Relaxed structures from a DFT study of a regular Si-O bond near the interface of amorphous SiO2 on amorphous InGaZnO4

They can include metastable forms and reference structures, such as a clean host or a free molecule. Learned potentials proposed many of the starting structures, and made any amorphous part.

A reaction's end (FGa20HIn20O150Si35Zn20), relaxed in HSE06:
247
Lattice="11 0 0 0 11 0 0 0 26.3236" pbc="T T T"
Si 9.335 10.111 0.138
O 7.654 9.962 0.266
O 6.717 1.962 0.515
O 1.58 7.533 0.519
O 9.809 0.541 0.582
Zn 8.875 2.148 0.573
O 4.657 3.788 0.575
Zn 0.46 5.835 0.589
Ga 6.313 0.201 0.729
O 2.19 2.541 0.73
O 2.247 10.516 0.822
In 5.393 5.816 0.91
O 9.554 6.066 1.02
O 6.673 7.446 1.113
O 10.04 9.003 1.118
In 8.627 7.62 1.888
Ga 0.924 8.711 1.942
Zn 2.997 3.905 1.998
In 1.909 1.035 2.199
O 9.053 3.244 2.179
O 1.049 4.758 2.2
O 6.019 10.795 2.479
O 4.317 5.434 2.679
Zn 4.591 9.413 2.763
Ga 10.684 3.628 2.864
O 2.704 8.482 2.864
O 10.963 7.497 3.111
O 0.742 10.273 3.101
O 5.982 2.857 3.218
O 0.448 2.031 3.322
Zn 7.846 2.505 3.434
O 3.121 2.552 3.448
O 3.496 10.957 3.389
O 8.162 8.577 3.654
Ga 5.539 4.53 3.809
Zn 3.652 7.008 3.768
Zn 7.394 10.322 3.848
O 7.006 5.626 3.93
Zn 0.791 5.913 3.92
In 5.024 1.222 4.031
O 8.535 0.863 4.233
Ga 2.21 9.878 4.178
O 5.13 8.23 4.285
O 10.35 4.537 4.505
In 10.616 0.641 4.641
In 9.937 8.18 4.792
Zn 6.831 7.411 4.86
O 2.408 6.149 4.952
Ga 2.536 2.211 5.173
O 6.16 10.907 5.274
O 1.71 0.571 5.402
In 8.404 4.953 5.376
O 4.747 4.595 5.471
O 7.28 3.19 5.618
O 2.599 9.027 5.723
O 10.531 9.864 5.712
O 8.575 6.967 5.827
O 4.229 1.887 5.912
Zn 5.056 9.332 5.989
O 0.173 7.03 6.117
O 10.088 1.876 6.304
O 1.85 3.569 6.259
Zn 10.856 3.666 6.338
Ga 3.134 4.984 6.301
In 7.91 1.271 6.354
Ga 1.877 7.537 6.532
Ga 5.637 3.542 6.752
O 6.223 7.966 6.972
O 9.434 4.803 7.291
In 1.98 10.497 7.261
O 2.973 6.385 7.462
Ga 10.002 6.637 7.521
O 8.159 10.533 7.455
Ga 4.483 0.985 7.649
O 6.108 1.851 7.61
Zn 10.024 9.848 7.592
O 4.233 10.163 7.567
O 6.569 4.926 7.702
O 3.974 3.898 7.905
Ga 7.518 8.868 7.897
O 2.723 1.267 8.183
O 1.577 8.633 8.199
Zn 10.342 1.668 8.337
O 9.209 8.144 8.258
O 8.467 2.24 8.447
Zn 5.697 6.64 8.403
Ga 2.376 3.026 8.463
O 0.295 10.994 8.453
Ga 7.951 4.039 8.606
O 0.544 3.265 8.74
O 0.349 6.175 8.799
Ga 6.788 1.496 9.4
In 2.284 6.975 9.412
O 4.346 7.643 9.506
O 6.835 9.131 9.603
O 5.011 0.72 9.68
Ga 10.772 4.686 9.665
In 4.736 9.626 9.709
Zn 4.813 4.09 9.825
O 6.607 3.312 9.937
O 8.94 4.886 9.935
Zn 0.907 9.642 9.99
O 3.105 3.018 10.255
O 6.298 6.145 10.444
O 3.489 5.561 10.573
O 2.846 10.122 10.746
O 7.651 0.729 10.827
In 8.332 9.707 10.898
O 10.295 10.342 10.863
In 3.147 1.119 11.005
O 1.383 7.992 11.107
Ga 7.931 5.831 11.228
O 0.528 4.965 11.329
Ga 4.778 6.732 11.322
O 9.769 2.493 11.451
Zn 2.363 4.283 11.526
O 8.989 7.253 11.685
In 7.742 2.649 11.812
Ga 10.586 0.884 11.865
O 1.283 1.573 12.001
O 4.742 8.48 12.065
O 5.728 2.49 12.362
In 0.128 6.896 12.358
Zn 10.572 3.825 12.624
O 7.604 4.62 12.58
In 2.692 8.904 12.728
O 7.569 9.48 12.809
O 3.615 1.127 13.071
O 4.567 5.698 13.077
O 9.934 0.028 13.433
O 2.194 6.846 13.393
Si 5.124 1.53 13.548
O 2.459 4.157 13.457
Zn 8.512 7.898 13.528
Ga 5.753 9.188 13.523
O 5.933 0.122 13.674
O 10.256 5.481 13.665
O 10.404 8.371 13.715
Zn 7.913 0.187 13.769
O 1.373 10.114 13.766
In 5.962 4.213 13.886
Si 3.12 5.607 13.897
In 1.918 2.051 14.003
O 8.237 2.082 14.012
O 10.869 2.674 14.157
Si 10.842 9.86 14.162
O 6.668 7.762 14.402
O 4.084 9.211 14.512
O 5.124 2.533 14.784
Si 9.475 2.533 14.979
Si 9.762 5.434 15.2
O 8.661 6.626 15.415
O 9.091 4.008 15.54
O 6.356 5.3 15.512
O 3.415 5.611 15.487
Si 7.016 6.72 15.611
O 10.376 10.013 15.725
O 2.117 1.984 15.975
Si 4.06 9.676 16.075
O 9.732 1.538 16.221
O 0.028 5.661 16.158
O 5.381 10.582 16.282
O 2.751 10.493 16.519
O 7.901 10.772 16.453
Si 9.509 0.001 16.656
Si 3.587 5.091 17.013
O 6.661 7.382 17.036
Si 2.473 0.977 17.145
O 4.389 3.716 17.084
O 4.229 8.433 17.076
Si 6.516 0.177 17.234
O 6.307 1.768 17.415
O 2.092 4.935 17.637
Si 0.577 5.494 17.65
Si 5.264 7.47 17.847
O 3.783 1.394 18.021
Si 4.955 2.504 17.957
O 4.453 6.09 17.952
O 1.268 0.901 18.22
O 9.912 10.762 18.192
O 0.563 6.984 18.289
O 10.6 4.538 18.524
O 6.492 10.504 18.705
Si 10.922 0.696 19.053
O 10.1 2.062 19.311
O 5.732 8.045 19.295
O 5.342 3.061 19.435
O 2.606 8.1 19.585
Si 1.167 7.369 19.718
Si 10.351 3.57 19.792
Si 5.872 9.568 19.85
O 4.358 9.951 20.29
O 0.273 0.015 20.468
O 3.127 3.982 20.48
O 0.187 8.384 20.505
O 1.372 6.021 20.566
O 0.655 3.523 20.731
Si 4.711 3.824 20.691
O 9.113 4.088 20.721
Si 3.351 8.818 20.834
O 5.273 5.338 20.866
Si 1.786 4.575 21.12
O 6.736 9.703 21.198
Si 0.641 9.711 21.323
O 4.077 7.66 21.716
O 2.214 9.585 21.685
O 4.985 2.998 22.049
Si 5.033 6.402 22.055
Si 8.823 3.966 22.308
O 6.495 6.96 22.408
O 7.547 3.028 22.576
O 1.93 4.755 22.711
O 10.887 9.78 22.732
Si 6.765 10.328 22.692
O 6.107 0.799 22.772
O 8.928 8.026 22.842
O 8.393 10.588 22.923
Si 6.121 2.393 23.017
O 8.533 5.417 23.017
O 10.153 3.446 23.054
Si 7.859 6.885 23.221
O 4.391 5.586 23.322
Si 9.476 9.451 23.38
O 6.215 9.355 23.821
Si 2.938 5.116 23.904
H 8.339 0.6 23.969
O 5.754 2.795 24.547
Si 10.627 3.554 24.605
F 8.058 1.115 24.738
O 2.408 6.426 24.708
O 0.773 2.441 24.835
O 2.994 3.77 24.813
O 7.6 6.957 24.825
O 9.646 9.549 24.966
O 3.019 0.99 25.095
O 10.966 5.059 25.132
O 2.861 9.149 25.073
Si 2.282 2.429 25.438
O 9.25 3.316 25.447
In 8.704 5.33 25.675
Si 2.777 7.643 25.71
In 6.209 8.493 25.652
Si 3.221 10.548 25.866
Si 5.95 3.223 26.098
O 6.852 4.587 26.236
O 4.326 7.34 26.2
O 4.841 10.365 26.259

A reaction's end (FGa20HIn20O150Si35Zn20), relaxed in HSE06:
247
Lattice="11 0 0 0 11 0 0 0 26.3236" pbc="T T T"
O 4.472 10.113 0.019
O 6.85 4.44 0.231
Si 10.021 10.364 0.328
O 6.149 1.856 0.372
O 4.47 4.021 0.433
Ga 5.923 0.124 0.611
O 10.882 0.697 0.563
O 2.264 2.337 0.649
O 1.618 7.272 0.582
Zn 9.512 2.072 0.676
Zn 0.372 5.73 0.653
O 1.946 10.099 0.762
In 5.449 5.871 1.017
O 9.48 6.108 0.992
O 6.624 7.593 1.042
O 10.289 9.008 1.13
F 8.69 10.996 1.093
In 8.607 7.749 1.722
Zn 3.027 3.812 1.919
In 1.656 0.828 1.983
Ga 1.106 8.604 1.95
O 9.229 3.158 2.177
O 1.096 4.669 2.188
O 5.993 10.719 2.38
O 4.378 5.462 2.731
Zn 4.585 9.399 2.715
O 2.801 8.471 2.896
Ga 10.807 3.581 2.987
O 0.088 7.431 3.1
O 3.413 0.041 3.202
O 6.059 2.846 3.167
O 0.734 10.204 3.169
O 0.603 1.992 3.402
Zn 7.894 2.481 3.373
O 3.296 2.736 3.525
O 8.249 8.637 3.527
Zn 7.408 10.361 3.748
Ga 5.553 4.484 3.823
Zn 3.738 7.002 3.832
In 4.979 1.252 3.943
O 7.038 5.586 3.889
Zn 0.87 5.883 3.95
O 8.598 0.867 4.202
Ga 2.263 9.949 4.194
O 5.205 8.255 4.275
O 10.412 4.521 4.552
In 10.665 0.619 4.702
Zn 6.899 7.417 4.732
In 10.005 8.175 4.708
O 2.465 6.144 4.984
Ga 2.555 2.235 5.123
O 6.171 10.945 5.175
O 1.776 0.562 5.419
In 8.429 4.976 5.37
O 4.81 4.61 5.502
O 7.319 3.203 5.619
O 8.59 7.011 5.716
O 2.663 9.032 5.706
O 10.564 9.828 5.716
O 4.241 1.859 5.895
Zn 5.133 9.351 5.977
O 0.211 7.035 6.108
In 7.916 1.271 6.318
O 10.106 1.876 6.317
O 1.884 3.557 6.29
Ga 3.187 4.968 6.329
Zn 10.884 3.669 6.416
Ga 1.928 7.536 6.513
Ga 5.695 3.555 6.765
O 6.246 7.981 6.992
O 9.451 4.846 7.285
In 2.035 10.49 7.273
O 8.19 10.539 7.419
O 3.012 6.386 7.476
Ga 10.072 6.652 7.53
Ga 4.502 1.009 7.617
O 6.141 1.854 7.605
Zn 10.055 9.833 7.579
O 4.288 10.18 7.559
O 6.603 4.944 7.716
O 4.008 3.885 7.91
Ga 7.548 8.879 7.889
O 2.754 1.26 8.219
O 9.233 8.137 8.242
O 1.608 8.631 8.182
Zn 10.343 1.646 8.351
Ga 2.388 3.025 8.444
Zn 5.719 6.668 8.405
O 0.323 10.988 8.44
O 8.488 2.259 8.462
Ga 7.978 4.059 8.618
O 0.546 3.271 8.725
O 0.388 6.17 8.812
Ga 6.809 1.514 9.408
In 2.314 6.994 9.414
O 4.367 7.676 9.521
O 6.873 9.17 9.596
O 5.038 0.745 9.692
Ga 10.796 4.686 9.685
In 4.77 9.657 9.703
Zn 4.822 4.106 9.825
O 6.622 3.333 9.939
O 8.964 4.908 9.945
Zn 0.929 9.668 9.99
O 3.102 3.048 10.249
O 6.32 6.183 10.446
O 3.519 5.583 10.581
O 2.863 10.147 10.746
O 10.312 10.383 10.847
O 7.675 0.761 10.85
In 8.357 9.728 10.902
In 3.164 1.146 10.99
O 1.393 8.019 11.098
Ga 7.95 5.867 11.228
O 0.549 4.984 11.344
Ga 4.8 6.766 11.326
O 9.786 2.538 11.452
Zn 2.389 4.31 11.538
O 9.005 7.291 11.684
In 7.755 2.7 11.808
Ga 10.601 0.924 11.852
O 1.298 1.605 11.999
O 4.755 8.511 12.079
O 5.743 2.538 12.368
In 0.142 6.924 12.355
Zn 10.587 3.854 12.645
O 7.616 4.666 12.588
In 2.701 8.942 12.726
O 7.574 9.502 12.806
O 3.627 1.169 13.065
O 4.583 5.738 13.088
O 9.939 0.061 13.408
O 2.203 6.884 13.386
Si 5.135 1.572 13.546
O 2.476 4.198 13.473
Zn 8.517 7.926 13.536
Ga 5.76 9.225 13.535
O 5.942 0.161 13.66
Zn 7.92 0.237 13.696
O 10.26 5.515 13.67
O 10.41 8.401 13.699
O 1.374 10.146 13.77
In 5.977 4.255 13.901
Si 3.134 5.654 13.902
In 1.93 2.081 14.001
O 8.244 2.121 14.012
Si 10.838 9.892 14.148
O 10.877 2.693 14.171
O 6.68 7.819 14.436
O 4.087 9.242 14.522
O 5.13 2.572 14.787
Si 9.48 2.557 14.99
Si 9.768 5.47 15.206
O 8.665 6.659 15.426
O 6.358 5.351 15.529
O 3.423 5.692 15.493
O 9.112 4.037 15.552
Si 7.022 6.768 15.64
O 10.332 10.032 15.698
O 2.104 2.02 15.977
Si 4.065 9.723 16.081
O 9.709 1.546 16.227
O 0.036 5.726 16.156
O 5.375 10.649 16.261
O 2.75 10.533 16.522
O 7.883 10.778 16.553
Si 9.492 0.008 16.667
Si 3.596 5.174 17.019
Si 2.477 1.018 17.146
O 4.377 3.785 17.07
O 6.678 7.428 17.073
O 4.251 8.504 17.11
Si 6.48 0.231 17.258
O 6.31 1.833 17.391
O 2.102 5.036 17.646
Si 0.569 5.53 17.65
Si 4.957 2.569 17.927
Si 5.282 7.539 17.886
O 3.793 1.452 18.005
O 4.47 6.155 17.972
O 1.292 0.937 18.242
O 9.963 10.73 18.178
O 0.471 6.985 18.362
O 10.624 4.49 18.459
O 6.328 10.602 18.741
Si 10.942 0.678 19.05
O 10.079 2.024 19.291
O 5.723 8.125 19.342
O 5.351 3.128 19.403
Si 10.359 3.538 19.731
O 2.492 8.099 19.683
Si 1.054 7.362 19.803
Si 5.783 9.652 19.912
O 3.123 4.098 20.385
O 4.259 9.93 20.414
O 0.291 10.992 20.462
Si 4.694 3.885 20.645
O 9.124 4.097 20.634
O 0.06 8.363 20.602
O 0.666 3.47 20.669
O 1.246 6.009 20.651
O 5.305 5.37 20.885
Si 3.248 8.79 20.944
Si 1.759 4.553 21.089
O 6.692 9.911 21.223
Si 0.525 9.707 21.389
O 3.997 7.607 21.773
O 2.083 9.515 21.815
O 4.899 3.021 21.996
Si 5.011 6.394 22.097
Si 8.779 3.993 22.204
O 7.481 3.077 22.442
O 6.463 7 22.465
O 1.934 4.606 22.682
O 10.659 9.906 22.727
Si 6.558 10.391 22.773
O 8.554 5.462 22.88
O 5.996 0.904 22.958
Si 6.062 2.512 22.989
O 10.057 3.403 22.998
O 8.867 8.077 23.241
O 4.364 5.513 23.328
Si 7.821 6.84 23.301
O 8.103 10.559 23.317
Si 9.358 9.589 23.584
O 5.747 9.349 23.663
Si 2.967 4.856 23.879
O 5.822 3.12 24.471
O 3.034 3.402 24.627
Si 10.478 3.401 24.555
O 0.69 2.374 24.781
O 2.339 6.03 24.815
O 7.413 6.702 24.866
O 2.705 0.649 25.037
O 2.655 8.818 24.974
O 9.752 9.927 25.129
O 10.706 4.882 25.209
H 7.447 10.482 25.172
Si 2.2 2.191 25.35
O 9.117 2.967 25.379
In 5.925 8.367 25.45
Si 2.706 7.34 25.69
In 8.601 5.125 25.779
Si 2.929 10.213 25.804
O 7.089 10.054 25.96
Si 5.764 3.279 26.091
O 4.284 7.167 26.109
